Relaxed structures: C2/m SrBi2O4(100) on I4/mmm Ba2SnO4(001)

2 cells of SrBi2O4(100) on 3 of Ba2SnO4(001), with [010] along [010]; the film is strained by +3.0% and −4.5% in the plane and +1.2% along its normal. The learned potential PET-MAD placed the film on the substrate, for up to three pairs of terminations. DFT then relaxed up to 6 Å on each side of the interface, with the rest of the substrate held and the rest of the film rigid, and the same atoms of each slab alone.

The interface (18 Ba, 16 Bi, 68 O, 9 Sn and 8 Sr atoms), relaxed in r2SCAN+rVV10:
119
Lattice="4.1438 0 0 0 12.4314 0 0 0 50.4" pbc="T T F"
O 4.139 0.004 6.753
O 4.139 4.147 6.753
O 4.139 8.291 6.753
Ba 2.072 2.072 6.851
Ba 2.072 6.216 6.851
Ba 2.072 10.36 6.851
O 2.069 0.001 8.795
Sn 4.14 0.001 8.793
O 4.142 2.074 8.795
O 2.069 4.144 8.795
Sn 4.14 4.145 8.793
O 4.142 6.217 8.795
O 2.069 8.288 8.795
Sn 4.14 8.289 8.793
O 4.142 10.361 8.795
Ba 2.067 2.071 10.737
Ba 2.067 6.215 10.737
Ba 2.067 10.359 10.737
O 4.143 0.005 10.861
O 4.143 4.149 10.861
O 4.143 8.293 10.861
O 2.072 2.072 13.358
O 2.072 6.216 13.358
O 2.072 10.36 13.358
Ba 0 0 13.482
Ba 0 4.144 13.482
Ba 0 8.288 13.482
O 2.072 0 15.429
O 0 2.072 15.429
Sn 2.072 2.072 15.429
O 2.072 4.144 15.429
O 0 6.216 15.429
Sn 2.072 6.216 15.429
O 2.072 8.288 15.429
O 0 10.36 15.429
Sn 2.072 10.36 15.429
Ba 0 0 17.375
Ba 0 4.144 17.375
Ba 0 8.288 17.375
O 2.072 2.072 17.5
O 2.072 6.216 17.5
O 2.072 10.36 17.5
O 0.002 0.024 20.01
O 0.001 4.129 20.03
O 0.001 8.275 19.974
Ba 2.073 2.084 20.15
Ba 2.073 6.183 20.123
Ba 2.073 10.378 20.104
Sn 0.001 8.283 22.031
O 2.073 8.287 22.03
O 0.002 10.357 22.021
Sn 0.001 0.007 22.087
O 0.002 2.07 22.125
Sn 0.001 4.14 22.12
O 2.073 4.144 22.094
O 0.002 6.217 22.067
O 2.073 12.426 22.076
Ba 2.074 10.322 23.915
Ba 2.073 6.292 23.989
Ba 2.072 2.054 24.084
O 0.001 8.307 24.082
O 0.002 12.385 24.133
O 0.002 4.158 24.165
O 2.058 7.232 26.984
O 2.058 1.251 27.143
Bi 2.058 5.059 27.259
Bi 2.057 11.51 27.277
Bi 4.131 8.016 27.436
Bi 4.13 1.963 27.63
O 4.131 5.836 27.613
O 4.13 12.223 27.708
O 2.058 4.581 29.227
O 2.058 10.879 29.204
O 4.13 8.085 29.487
O 4.13 1.919 29.647
Sr 4.13 5.714 30.307
Sr 4.13 11.937 30.345
Sr 2.058 8.948 30.802
Sr 2.058 2.747 30.902
O 2.059 0.344 31.501
O 2.059 6.562 31.492
O 4.128 3.843 32.031
O 4.128 10.059 32.031
Bi 2.061 0.219 33.502
Bi 2.061 6.435 33.502
O 2.058 2.409 33.618
O 2.058 8.625 33.618
O 4.132 0.973 33.745
O 4.132 7.188 33.745
Bi 4.131 3.134 33.959
Bi 4.131 9.349 33.959
Bi 4.132 6.037 36.89
Bi 4.132 12.253 36.89
O 4.128 1.982 37.097
O 4.128 8.198 37.097
O 2.059 0.547 37.232
O 2.059 6.762 37.232
Bi 2.057 2.735 37.343
Bi 2.057 8.951 37.343
O 4.131 5.326 38.816
O 4.131 11.542 38.816
O 2.058 2.62 39.358
O 2.058 8.836 39.358
Sr 2.06 0.215 39.992
Sr 2.06 6.431 39.992
Sr 4.13 3.467 40.541
Sr 4.13 9.683 40.541
O 4.131 1.051 41.198
O 4.131 7.267 41.198
O 2.057 4.582 41.691
O 2.057 10.798 41.691
Bi 4.131 0.99 43.213
Bi 4.131 7.206 43.213
O 4.131 3.184 43.265
O 4.131 9.399 43.265
O 2.06 1.745 43.44
O 2.06 7.961 43.44
Bi 2.06 3.905 43.613
Bi 2.06 10.121 43.613

The strained slab of C2/m SrBi2O4(100) alone (16 Bi, 32 O and 8 Sr atoms), relaxed in r2SCAN+rVV10:
56
Lattice="4.1438 0 0 0 12.4314 0 0 0 30.24" pbc="T T F"
Bi 2.056 5.292 6.918
Bi 2.056 11.507 6.918
O 2.056 1.225 7.107
O 2.056 7.441 7.107
O 4.128 5.996 7.308
O 4.128 12.211 7.308
Bi 4.128 1.982 7.36
Bi 4.128 8.198 7.36
O 2.056 4.57 8.824
O 2.056 10.786 8.824
O 4.127 1.906 9.369
O 4.128 8.121 9.37
Sr 4.128 5.699 9.995
Sr 4.128 11.915 9.995
Sr 2.055 2.738 10.568
Sr 2.055 8.954 10.568
O 2.057 0.321 11.188
O 2.057 6.536 11.188
O 4.125 3.852 11.726
O 4.125 10.067 11.726
Bi 2.058 0.228 13.197
Bi 2.058 6.443 13.197
O 2.056 2.418 13.314
O 2.056 8.633 13.314
O 4.13 0.981 13.44
O 4.13 7.197 13.44
Bi 4.129 3.142 13.655
Bi 4.129 9.358 13.655
Bi 4.13 6.046 16.586
Bi 4.13 12.262 16.586
O 4.126 1.99 16.793
O 4.126 8.206 16.793
O 2.057 0.555 16.927
O 2.057 6.771 16.927
Bi 2.055 2.743 17.039
Bi 2.055 8.959 17.039
O 4.129 5.335 18.512
O 4.129 11.55 18.512
O 2.056 2.629 19.053
O 2.056 8.844 19.053
Sr 2.057 0.224 19.687
Sr 2.057 6.44 19.687
Sr 4.128 3.476 20.237
Sr 4.128 9.691 20.237
O 4.129 1.06 20.893
O 4.129 7.275 20.893
O 2.054 4.591 21.387
O 2.054 10.807 21.387
Bi 4.128 0.999 22.909
Bi 4.128 7.214 22.909
O 4.129 3.192 22.961
O 4.129 9.408 22.961
O 2.058 1.754 23.135
O 2.058 7.969 23.135
Bi 2.058 3.913 23.308
Bi 2.058 10.129 23.308
